Relaxed structures from a DFT study of Pd at the coincidence interface of Cu(111) with Si-terminated 3C-SiC(111)

They can include metastable forms and reference structures, such as a clean host or a free molecule. Learned potentials proposed many of the starting structures, and made any amorphous part.

A slab (C36Cu90PdSi36, net moment 6.5 μB), relaxed in r2SCAN with the first 31 atoms held:
163
Lattice="8.8487 2.1895 0 -6.3205 6.5684 0 0 0 35.41" pbc="T T F"
Si -2.102 2.193 14.074
Si 0.854 2.906 14.081
Si 3.801 3.646 14.077
Si -4.214 4.379 14.081
Si -1.255 5.105 14.096
Si 1.691 5.828 14.074
Si -6.311 6.565 14.053
Si -3.354 7.295 14.074
Si -0.404 8.031 14.081
C 4.23 1.941 14.643
C 2.111 4.127 14.643
C 5.064 4.869 14.643
C 1.278 1.195 14.693
C 7.186 2.686 14.693
C -0.829 3.401 14.708
C -2.944 5.589 14.708
C 0.008 6.327 14.708
C 2.941 7.057 14.693
Cu -1.25 2.238 16.516
Cu -0.014 4.308 16.505
Cu -2.566 4.429 16.505
Cu -3.741 6.535 16.516
Cu 1.226 6.544 16.516
Cu -6.311 6.565 16.517
Cu -1.185 6.579 16.505
Cu 1.317 2.078 16.568
Cu 3.895 2.175 16.596
Cu 6.401 2.278 16.568
Cu 2.481 4.3 16.596
Cu 5.029 4.463 16.596
Cu 3.686 6.581 16.568
Si -2.099 2.188 6.505
Si 0.852 2.918 6.506
Si 3.802 3.646 6.503
Si -4.202 4.375 6.506
Si -1.255 5.105 6.501
Si 1.694 5.833 6.505
Si -6.311 6.565 6.502
Si -3.359 7.295 6.505
Si -0.414 8.023 6.505
C 1.274 1.213 7.109
C 4.223 1.943 7.118
C 7.172 2.672 7.11
C -0.834 3.403 7.114
C 2.116 4.132 7.118
C 5.065 4.862 7.118
C -2.939 5.592 7.114
C 0.009 6.321 7.114
C 2.959 7.051 7.109
Si 1.274 1.213 9.018
Si 4.224 1.943 9.024
Si 7.172 2.673 9.018
Si -0.834 3.403 9.023
Si 2.116 4.131 9.024
Si 5.065 4.863 9.024
Si -2.939 5.592 9.023
Si 0.009 6.32 9.023
Si 2.959 7.051 9.018
C -0.412 1.699 9.636
C 2.537 2.427 9.643
C 5.489 3.159 9.643
C -2.519 3.891 9.647
C 0.429 4.618 9.647
C 3.379 5.35 9.643
C -4.626 6.079 9.636
C -1.674 6.807 9.647
C 1.274 7.538 9.636
Si -0.412 1.7 11.539
Si 2.538 2.428 11.547
Si 5.488 3.161 11.547
Si 3.378 5.349 11.547
Si -4.625 6.078 11.538
Si 1.272 7.538 11.539
Si -2.521 3.892 11.553
Si 0.429 4.616 11.553
Si -1.673 6.808 11.553
C -2.092 2.188 12.164
C 0.85 2.909 12.166
C 3.801 3.646 12.157
C -4.209 4.381 12.166
C -1.255 5.105 12.182
C 1.69 5.839 12.164
C -6.311 6.565 12.155
C -3.363 7.289 12.164
C -0.405 8.026 12.166
Cu -0.008 1.451 18.612
Cu 2.555 1.457 18.62
Cu 5.098 1.455 18.613
Cu -1.278 3.649 18.587
Cu 1.257 3.617 18.613
Cu 3.802 3.644 18.628
Cu 6.32 3.66 18.621
Cu 0.019 5.813 18.586
Cu 2.531 5.817 18.621
Cu -5.043 5.852 18.612
Cu -2.504 5.854 18.586
Cu 5.051 5.863 18.614
Cu 1.287 8.011 18.613
Cu 1.27 0.724 20.68
Cu -2.526 2.917 20.675
Cu -0.004 2.908 20.672
Cu 2.533 2.909 20.687
Cu 5.067 2.909 20.688
Cu 7.591 2.908 20.681
Cu -3.782 5.112 20.674
Cu -1.257 5.101 20.66
Cu 1.268 5.093 20.673
Cu 3.8 5.103 20.689
Cu -2.513 7.292 20.673
Cu 0.016 7.282 20.673
Cu 2.539 7.289 20.681
Cu -1.264 2.179 22.738
Cu 1.262 2.179 22.741
Cu 3.797 2.177 22.741
Cu 6.327 2.174 22.74
Cu -2.524 4.371 22.736
Cu 0 4.368 22.736
Cu 2.529 4.369 22.741
Cu 5.062 4.369 22.741
Cu -3.786 6.56 22.738
Cu -1.258 6.556 22.736
Cu 1.269 6.553 22.738
Cu 3.799 6.56 22.74
Cu 2.532 8.746 22.745
Cu -0.002 1.449 24.804
Cu 2.525 1.448 24.805
Cu 5.058 1.446 24.805
Cu -1.264 3.637 24.804
Cu 1.261 3.638 24.803
Cu 3.792 3.638 24.8
Cu 6.322 3.635 24.805
Cu -5.055 5.828 24.805
Cu -2.529 5.827 24.804
Cu 0 5.828 24.806
Cu 2.529 5.83 24.806
Cu 5.057 5.829 24.804
Cu 1.265 8.014 24.805
Cu 1.266 0.717 26.862
Cu -2.533 2.904 26.86
Cu -0.006 2.897 26.866
Cu 2.525 2.902 26.856
Cu 5.051 2.9 26.857
Cu 7.574 2.903 26.863
Cu -3.797 5.094 26.866
Cu -1.267 5.09 26.861
Cu 1.259 5.087 26.861
Cu 3.791 5.09 26.857
Cu -2.528 7.279 26.859
Cu 0.001 7.28 26.867
Cu 2.527 7.273 26.863
Cu -1.291 2.203 28.916
Cu 1.28 2.206 28.915
Cu 3.786 2.174 28.902
Cu 6.277 2.168 28.916
Cu -2.531 4.365 28.905
Cu -0.007 4.357 28.906
Cu 2.53 4.361 28.902
Cu 5.052 4.355 28.903
Cu -1.262 6.547 28.906
Cu 1.244 6.512 28.917
Cu 3.811 6.515 28.916
Cu -3.755 6.553 28.915
Pd 2.525 8.739 29.005

A slab (C36Cu90PdSi36, net moment 3.8 μB), relaxed in r2SCAN with the first 31 atoms held:
163
Lattice="8.8487 2.1895 0 -6.3205 6.5684 0 0 0 35.41" pbc="T T F"
Si -2.102 2.193 14.074
Si 0.854 2.906 14.081
Si 3.801 3.646 14.077
Si -4.214 4.379 14.081
Si -1.255 5.105 14.096
Si 1.691 5.828 14.074
Si -6.311 6.565 14.053
Si -3.354 7.295 14.074
Si -0.404 8.031 14.081
C 4.23 1.941 14.643
C 2.111 4.127 14.643
C 5.064 4.869 14.643
C 1.278 1.195 14.693
C 7.186 2.686 14.693
C -0.829 3.401 14.708
C -2.944 5.589 14.708
C 0.008 6.327 14.708
C 2.941 7.057 14.693
Cu -1.25 2.238 16.516
Cu -0.014 4.308 16.505
Cu -2.566 4.429 16.505
Cu -3.741 6.535 16.516
Cu 1.226 6.544 16.516
Cu -6.311 6.565 16.517
Cu -1.185 6.579 16.505
Cu 1.317 2.078 16.568
Cu 3.895 2.175 16.596
Cu 6.401 2.278 16.568
Cu 2.481 4.3 16.596
Cu 5.029 4.463 16.596
Cu 3.686 6.581 16.568
Pd 1.271 7.536 4.728
Si 0.828 2.922 6.423
Si 3.82 3.664 6.429
Si -3.357 7.272 6.422
Si 6.751 4.366 6.526
Si -1.247 5.113 6.524
Si 1.667 5.942 6.513
Si 4.635 6.566 6.526
Si -0.306 7.992 6.514
Si 2.454 8.675 6.515
C 1.241 1.182 6.983
C 4.261 1.931 6.986
C 2.106 4.17 6.986
C -0.832 3.402 7.107
C 5.065 4.862 7.116
C -2.941 5.595 7.107
C 7.165 2.693 7.21
C -0.007 6.305 7.213
C 2.979 7.044 7.21
Si 1.259 1.199 8.961
Si 4.241 1.938 8.967
Si -0.832 3.402 9.019
Si 2.111 4.149 8.967
Si 5.064 4.862 9.023
Si -2.94 5.595 9.019
Si 7.17 2.678 9.074
Si 0.006 6.317 9.077
Si 2.963 7.049 9.074
C 2.536 2.427 9.547
C -0.401 1.703 9.638
C 5.476 3.157 9.644
C -2.518 3.892 9.639
C 0.437 4.608 9.646
C 3.376 5.338 9.644
C -4.622 6.09 9.638
C -1.684 6.816 9.646
C 1.274 7.538 9.676
Si -0.405 1.702 11.541
Si 2.538 2.428 11.515
Si 5.481 3.158 11.549
Si -2.52 3.892 11.549
Si 3.375 5.342 11.549
Si -4.624 6.085 11.541
Si 0.435 4.612 11.554
Si -1.678 6.814 11.554
Si 1.272 7.538 11.562
C 3.795 3.64 12.148
C -2.092 2.187 12.155
C 0.857 2.907 12.157
C -4.211 4.381 12.158
C -1.254 5.107 12.173
C 1.691 5.836 12.167
C -6.309 6.567 12.158
C -3.365 7.297 12.155
C -0.408 8.027 12.17
Cu -0.008 1.45 18.612
Cu 2.555 1.458 18.621
Cu 5.099 1.454 18.613
Cu -1.278 3.649 18.587
Cu 1.256 3.617 18.612
Cu 3.802 3.644 18.628
Cu 6.32 3.659 18.622
Cu 0.02 5.812 18.586
Cu 2.531 5.816 18.621
Cu -5.042 5.853 18.612
Cu -2.503 5.853 18.586
Cu 5.051 5.863 18.613
Cu 1.288 8.01 18.613
Cu 1.269 0.723 20.681
Cu -2.524 2.915 20.675
Cu -0.004 2.906 20.672
Cu 2.532 2.909 20.687
Cu 5.067 2.906 20.689
Cu 7.592 2.905 20.682
Cu -3.782 5.111 20.673
Cu -1.257 5.1 20.659
Cu 1.27 5.093 20.674
Cu 3.802 5.102 20.689
Cu -2.515 7.291 20.674
Cu 0.017 7.28 20.672
Cu 2.541 7.289 20.681
Cu -1.263 2.175 22.739
Cu 1.261 2.177 22.742
Cu 3.795 2.176 22.741
Cu 6.329 2.171 22.742
Cu -2.523 4.368 22.733
Cu 0.001 4.367 22.731
Cu 2.531 4.368 22.741
Cu 5.063 4.366 22.741
Cu -3.789 6.558 22.739
Cu -1.258 6.555 22.732
Cu 1.271 6.555 22.738
Cu 3.8 6.561 22.743
Cu 2.533 8.744 22.752
Cu -0.001 1.444 24.814
Cu 2.521 1.444 24.801
Cu 5.055 1.443 24.802
Cu -1.262 3.634 24.796
Cu 1.263 3.638 24.801
Cu 3.793 3.635 24.801
Cu 6.327 3.629 24.802
Cu -5.056 5.827 24.815
Cu -2.529 5.824 24.796
Cu 0.001 5.827 24.798
Cu 2.531 5.833 24.804
Cu 5.06 5.824 24.801
Cu 1.268 8.014 24.816
Cu -2.529 2.894 26.847
Cu -1.266 5.087 26.846
Cu 1.266 5.091 26.848
Cu -2.535 7.278 26.846
Cu 1.24 0.7 26.895
Cu -0.002 2.892 26.858
Cu 2.527 2.895 26.851
Cu 5.056 2.902 26.852
Cu 7.601 2.886 26.897
Cu -3.801 5.091 26.858
Cu 3.787 5.089 26.852
Cu 0.004 7.281 26.86
Cu 2.528 7.301 26.898
Cu -1.278 2.191 28.869
Cu 1.273 2.192 28.871
Cu 3.781 2.168 28.899
Cu 6.293 2.166 28.872
Cu 5.059 4.349 28.9
Cu -2.533 4.363 28.898
Cu -0.005 4.353 28.898
Cu 2.531 4.365 28.9
Cu -3.771 6.545 28.868
Cu -1.26 6.547 28.898
Cu 1.248 6.526 28.87
Cu 3.804 6.525 28.872

A slab (C36Cu90PdSi36, net moment 6.5 μB), relaxed in r2SCAN with the first 31 atoms held:
163
Lattice="8.8487 2.1895 0 -6.3205 6.5684 0 0 0 35.41" pbc="T T F"
Si -2.102 2.193 14.074
Si 0.854 2.906 14.081
Si 3.801 3.646 14.077
Si -4.214 4.379 14.081
Si -1.255 5.105 14.096
Si 1.691 5.828 14.074
Si -6.311 6.565 14.053
Si -3.354 7.295 14.074
Si -0.404 8.031 14.081
C 4.23 1.941 14.643
C 2.111 4.127 14.643
C 5.064 4.869 14.643
C 1.278 1.195 14.693
C 7.186 2.686 14.693
C -0.829 3.401 14.708
C -2.944 5.589 14.708
C 0.008 6.327 14.708
C 2.941 7.057 14.693
Cu -1.25 2.238 16.516
Cu -0.014 4.308 16.505
Cu -2.566 4.429 16.505
Cu -3.741 6.535 16.516
Cu 1.226 6.544 16.516
Cu -6.311 6.565 16.517
Cu -1.185 6.579 16.505
Cu 1.317 2.078 16.568
Cu 3.895 2.175 16.596
Cu 6.401 2.278 16.568
Cu 2.481 4.3 16.596
Cu 5.029 4.463 16.596
Cu 3.686 6.581 16.568
Si -2.099 2.188 6.505
Si 0.851 2.918 6.506
Si 3.801 3.646 6.503
Si -4.203 4.375 6.506
Si -1.255 5.105 6.501
Si 1.693 5.833 6.505
Si -6.312 6.565 6.502
Si -3.36 7.295 6.505
Si -0.414 8.023 6.506
C 1.273 1.213 7.11
C 4.223 1.943 7.118
C 7.172 2.672 7.11
C -0.834 3.403 7.114
C 2.116 4.132 7.118
C 5.065 4.862 7.118
C -2.94 5.592 7.114
C 0.009 6.321 7.114
C 2.959 7.051 7.109
Si 1.274 1.213 9.018
Si 4.223 1.943 9.024
Si 7.171 2.673 9.018
Si -0.835 3.403 9.023
Si 2.115 4.131 9.024
Si 5.065 4.863 9.024
Si -2.939 5.592 9.023
Si 0.009 6.32 9.023
Si 2.959 7.051 9.018
C -0.412 1.699 9.637
C 2.536 2.427 9.643
C 5.489 3.159 9.643
C -2.519 3.891 9.647
C 0.429 4.618 9.647
C 3.378 5.35 9.643
C -4.626 6.079 9.636
C -1.675 6.807 9.647
C 1.274 7.538 9.636
Si -0.412 1.7 11.539
Si 2.538 2.428 11.547
Si 5.488 3.161 11.547
Si 3.378 5.349 11.547
Si -4.625 6.078 11.538
Si 1.272 7.538 11.538
Si -2.521 3.892 11.553
Si 0.429 4.616 11.553
Si -1.673 6.808 11.553
C -2.092 2.188 12.164
C 0.85 2.909 12.166
C 3.801 3.646 12.157
C -4.21 4.381 12.166
C -1.255 5.105 12.182
C 1.69 5.839 12.164
C -6.311 6.565 12.155
C -3.363 7.289 12.164
C -0.405 8.026 12.166
Cu -0.008 1.45 18.611
Cu 2.556 1.458 18.621
Cu 5.098 1.455 18.615
Cu -1.278 3.65 18.586
Cu 1.257 3.618 18.612
Cu 3.803 3.645 18.629
Cu 6.319 3.66 18.622
Cu 0.019 5.814 18.587
Cu 2.531 5.817 18.62
Cu -5.044 5.852 18.611
Cu -2.505 5.855 18.587
Cu 5.051 5.864 18.613
Cu 1.287 8.011 18.613
Cu 1.269 0.724 20.678
Cu -2.526 2.919 20.674
Cu -0.004 2.909 20.669
Cu 2.534 2.91 20.686
Cu 5.067 2.91 20.692
Cu 7.59 2.908 20.68
Cu -3.784 5.115 20.672
Cu -1.258 5.104 20.66
Cu 1.269 5.094 20.673
Cu 3.803 5.105 20.687
Cu -2.513 7.292 20.678
Cu 0.016 7.284 20.677
Cu 2.538 7.288 20.68
Cu -1.266 2.18 22.734
Cu 1.264 2.179 22.736
Cu 3.796 2.179 22.747
Cu 6.327 2.177 22.748
Cu -2.529 4.378 22.731
Cu 0 4.37 22.73
Cu 2.536 4.371 22.736
Cu 5.065 4.371 22.743
Cu -3.788 6.565 22.742
Cu -1.257 6.558 22.742
Cu 1.267 6.552 22.742
Cu 3.798 6.562 22.739
Cu 2.53 8.742 22.74
Cu -0.002 1.43 24.78
Cu 2.525 1.456 24.812
Cu 5.057 1.45 24.816
Cu 3.801 3.641 24.809
Cu 6.325 3.639 24.813
Cu -1.283 3.652 24.778
Cu 1.282 3.651 24.78
Cu -5.055 5.828 24.805
Cu -2.532 5.838 24.809
Cu -0.002 5.824 24.813
Cu 2.531 5.831 24.806
Cu 5.054 5.832 24.805
Cu 1.261 8.009 24.811
Cu 1.281 0.683 26.876
Cu -2.571 2.901 26.877
Pd -0.005 2.903 26.892
Cu 2.563 2.904 26.878
Cu 5.055 2.9 26.878
Cu 7.56 2.868 26.878
Cu -3.795 5.091 26.87
Cu -1.287 5.126 26.878
Cu 1.278 5.126 26.878
Cu 3.788 5.095 26.871
Cu -2.53 7.286 26.877
Cu -0.008 7.281 26.878
Cu 2.53 7.283 26.871
Cu 3.793 2.171 28.933
Cu 6.312 2.17 28.934
Cu -2.531 4.359 28.922
Cu 2.523 4.364 28.923
Cu 5.042 4.359 28.929
Cu -3.788 6.544 28.927
Cu -1.267 6.556 28.934
Cu 1.265 6.563 28.928
Cu 3.79 6.552 28.914
Cu 2.527 8.743 28.921
Cu -1.299 2.155 28.973
Cu 1.291 2.156 28.972
Cu -0.002 4.399 28.973

A slab (C36Cu91Si36, net moment 4.6 μB), relaxed in r2SCAN with the first 31 atoms held:
163
Lattice="8.8487 2.1895 0 -6.3205 6.5684 0 0 0 35.41" pbc="T T F"
Si -2.102 2.193 14.074
Si 0.854 2.906 14.081
Si 3.801 3.646 14.077
Si -4.214 4.379 14.081
Si -1.255 5.105 14.096
Si 1.691 5.828 14.074
Si -6.311 6.565 14.053
Si -3.354 7.295 14.074
Si -0.404 8.031 14.081
C 4.23 1.941 14.643
C 2.111 4.127 14.643
C 5.064 4.869 14.643
C 1.278 1.195 14.693
C 7.186 2.686 14.693
C -0.829 3.401 14.708
C -2.944 5.589 14.708
C 0.008 6.327 14.708
C 2.941 7.057 14.693
Cu -1.25 2.238 16.516
Cu -0.014 4.308 16.505
Cu -2.566 4.429 16.505
Cu -3.741 6.535 16.516
Cu 1.226 6.544 16.516
Cu -6.311 6.565 16.517
Cu -1.185 6.579 16.505
Cu 1.317 2.078 16.568
Cu 3.895 2.175 16.596
Cu 6.401 2.278 16.568
Cu 2.481 4.3 16.596
Cu 5.029 4.463 16.596
Cu 3.686 6.581 16.568
Si -2.098 2.188 6.504
Si 0.852 2.919 6.502
Si 3.8 3.646 6.506
Si -4.202 4.374 6.505
Si -1.254 5.104 6.503
Si 1.693 5.834 6.505
Si -6.311 6.567 6.503
Si -3.36 7.295 6.506
Si -0.413 8.024 6.505
C 1.274 1.214 7.11
C 4.223 1.943 7.118
C 7.172 2.673 7.11
C -0.834 3.403 7.117
C 2.115 4.133 7.118
C 5.066 4.862 7.118
C -2.939 5.592 7.113
C 0.009 6.321 7.114
C 2.959 7.052 7.107
Si 1.274 1.214 9.017
Si 4.224 1.942 9.025
Si 7.172 2.673 9.019
Si -0.834 3.403 9.023
Si 2.116 4.131 9.024
Si 5.066 4.863 9.025
Si -2.939 5.592 9.023
Si 0.009 6.32 9.023
Si 2.959 7.051 9.018
C -0.412 1.698 9.638
C 2.537 2.427 9.643
C 5.489 3.159 9.643
C -2.519 3.89 9.648
C 0.429 4.618 9.648
C 3.379 5.35 9.643
C -4.626 6.078 9.636
C -1.674 6.807 9.647
C 1.274 7.538 9.636
Si -0.412 1.7 11.539
Si 2.538 2.427 11.547
Si 5.488 3.161 11.547
Si 3.378 5.348 11.547
Si -4.625 6.077 11.538
Si 1.273 7.538 11.539
Si -2.52 3.891 11.553
Si 0.429 4.616 11.553
Si -1.673 6.808 11.553
C -2.092 2.188 12.164
C 0.85 2.909 12.167
C 3.801 3.646 12.157
C -4.209 4.38 12.167
C -1.255 5.105 12.182
C 1.69 5.839 12.164
C -6.311 6.565 12.155
C -3.363 7.289 12.164
C -0.405 8.026 12.166
Cu -0.008 1.449 18.612
Cu 2.555 1.456 18.62
Cu 5.098 1.454 18.613
Cu -1.278 3.648 18.587
Cu 1.257 3.617 18.613
Cu 3.802 3.644 18.629
Cu 6.32 3.659 18.621
Cu 0.019 5.812 18.586
Cu 2.531 5.816 18.621
Cu -5.043 5.852 18.612
Cu -2.504 5.853 18.586
Cu 5.051 5.862 18.614
Cu 1.288 8.01 18.612
Cu 1.271 0.723 20.68
Cu -2.524 2.916 20.675
Cu -0.003 2.907 20.672
Cu 2.533 2.908 20.686
Cu 5.068 2.908 20.688
Cu 7.592 2.907 20.681
Cu -3.782 5.111 20.673
Cu -1.257 5.1 20.66
Cu 1.269 5.092 20.674
Cu 3.801 5.102 20.688
Cu -2.513 7.29 20.674
Cu 0.017 7.281 20.672
Cu 2.54 7.288 20.681
Cu -1.264 2.176 22.739
Cu 1.264 2.175 22.741
Cu 3.797 2.175 22.74
Cu 6.328 2.172 22.741
Cu -2.524 4.368 22.735
Cu 0 4.364 22.735
Cu 2.531 4.366 22.74
Cu 5.062 4.366 22.74
Cu -3.785 6.557 22.739
Cu -1.257 6.553 22.735
Cu 1.27 6.551 22.739
Cu 3.799 6.558 22.741
Cu 2.533 8.743 22.744
Cu -0.001 1.447 24.804
Cu 2.528 1.447 24.803
Cu 5.057 1.446 24.805
Cu -1.265 3.636 24.802
Cu 1.264 3.636 24.804
Cu 3.792 3.636 24.803
Cu 6.32 3.635 24.804
Cu -5.054 5.827 24.805
Cu -2.526 5.826 24.803
Cu 0.001 5.824 24.804
Cu 2.53 5.825 24.805
Cu 5.057 5.825 24.804
Cu 1.265 8.013 24.806
Cu 1.26 0.711 26.86
Cu -2.531 2.899 26.861
Cu -0.004 2.9 26.86
Cu 2.525 2.899 26.861
Cu 5.053 2.899 26.862
Cu 7.58 2.898 26.861
Cu -3.794 5.089 26.86
Cu -1.267 5.088 26.861
Cu 1.262 5.088 26.862
Cu 3.79 5.088 26.862
Cu -2.531 7.277 26.861
Cu -0.003 7.276 26.862
Cu 2.527 7.278 26.861
Cu -1.267 2.167 28.902
Cu 1.26 2.169 28.902
Cu 3.789 2.168 28.903
Cu 6.316 2.167 28.904
Cu -2.531 4.357 28.903
Cu -0.002 4.358 28.904
Cu 2.526 4.358 28.904
Cu 5.054 4.356 28.904
Cu -3.796 6.547 28.901
Cu -1.267 6.546 28.904
Cu 1.262 6.547 28.904
Cu 3.79 6.546 28.903
Cu 2.524 8.736 28.902
